Relaxed structures: P42/mnm TaO2(100) on Fm-3m Pt(111)

2 cells of TaO2(100) on 4 of Pt(111), with [01-1] along [10-1]; the film is strained by −2.5% and −2.6% in the plane and +3.1% along its normal. The learned potential PET-MAD placed the film on the substrate, for up to three pairs of terminations. DFT then relaxed up to 6 Å on each side of the interface, with the rest of the substrate held and the rest of the film rigid, and the same atoms of each slab alone.

The interface (20 O, 24 Pt and 10 Ta atoms), relaxed in r2SCAN+rVV10:
54
Lattice="5.5655 0 0 -2.7828 4.8199 0 0 0 38.4" pbc="T T F"
Pt 1.393 0.808 6.632
Pt 4.176 0.808 6.632
Pt 0.002 3.218 6.632
Pt 2.785 3.218 6.632
Pt 0.001 1.607 8.923
Pt 2.784 1.607 8.923
Pt -1.39 4.017 8.923
Pt 1.392 4.017 8.923
Pt 0 0 11.175
Pt 2.783 0 11.175
Pt -1.391 2.41 11.175
Pt 1.391 2.41 11.175
Pt 1.378 0.826 13.442
Pt 4.158 0.826 13.403
Pt -0.013 3.236 13.441
Pt 2.766 3.236 13.403
Pt -0.023 1.635 15.696
Pt 2.731 1.619 15.689
Pt -1.414 4.045 15.696
Pt 1.34 4.029 15.689
Pt 4.053 2.373 17.895
Pt 2.662 4.783 17.895
Pt 1.282 2.381 18.196
Pt -0.109 4.791 18.196
Ta 2.76 1.632 20.343
Ta 1.368 4.042 20.343
O 4.586 1.08 20.352
O 3.195 3.49 20.352
O 1.163 2.316 21.504
O -0.229 4.726 21.504
O 3.877 2.277 22.409
O 2.485 4.687 22.409
Ta 0.066 1.684 23.042
Ta -1.325 4.093 23.042
O 1.725 1.034 24.075
O 0.334 3.444 24.075
O 4.588 1.08 24.72
O 3.197 3.49 24.72
Ta 2.854 1.686 25.602
Ta 1.462 4.096 25.602
O 1.169 2.317 26.629
O -0.223 4.727 26.629
O 3.921 2.3 27.178
O 2.53 4.71 27.178
Ta 0.083 1.694 28.131
Ta -1.309 4.104 28.131
O 1.832 1.097 29.13
O 0.441 3.507 29.13
O 4.749 1.171 29.888
O 3.358 3.58 29.888
Ta 2.909 1.718 30.558
Ta 1.518 4.128 30.558
O 3.216 0.288 31.831
O 1.824 2.698 31.831

The strained slab of P42/mnm TaO2(100) alone (20 O and 10 Ta atoms), relaxed in r2SCAN+rVV10:
30
Lattice="5.5655 0 0 -2.7828 4.8199 0 0 0 25.6" pbc="T T F"
O 2.449 2.904 6.704
O 3.858 0.784 6.785
Ta 1.392 4.035 7.739
Ta 2.596 1.53 8.148
O -0.464 4.404 8.417
O 0.797 2.308 8.542
O 2.435 4.634 9.195
O 3.774 2.186 9.41
Ta 0.101 1.548 10.295
Ta -1.383 4.145 10.27
O 0.357 3.443 11.201
O 1.77 1.021 11.372
O 4.55 1.033 11.829
O 3.131 3.448 11.791
Ta 2.838 1.658 12.822
Ta 1.447 4.068 12.822
O 1.153 2.289 13.849
O -0.238 4.699 13.849
O 3.905 2.272 14.398
O 2.514 4.682 14.398
Ta 0.067 1.666 15.351
Ta -1.324 4.076 15.351
O 1.817 1.069 16.35
O 0.426 3.479 16.35
O 4.734 1.143 17.108
O 3.342 3.553 17.108
Ta 2.894 1.69 17.778
Ta 1.503 4.1 17.778
O 3.2 0.261 19.051
O 1.809 2.671 19.051
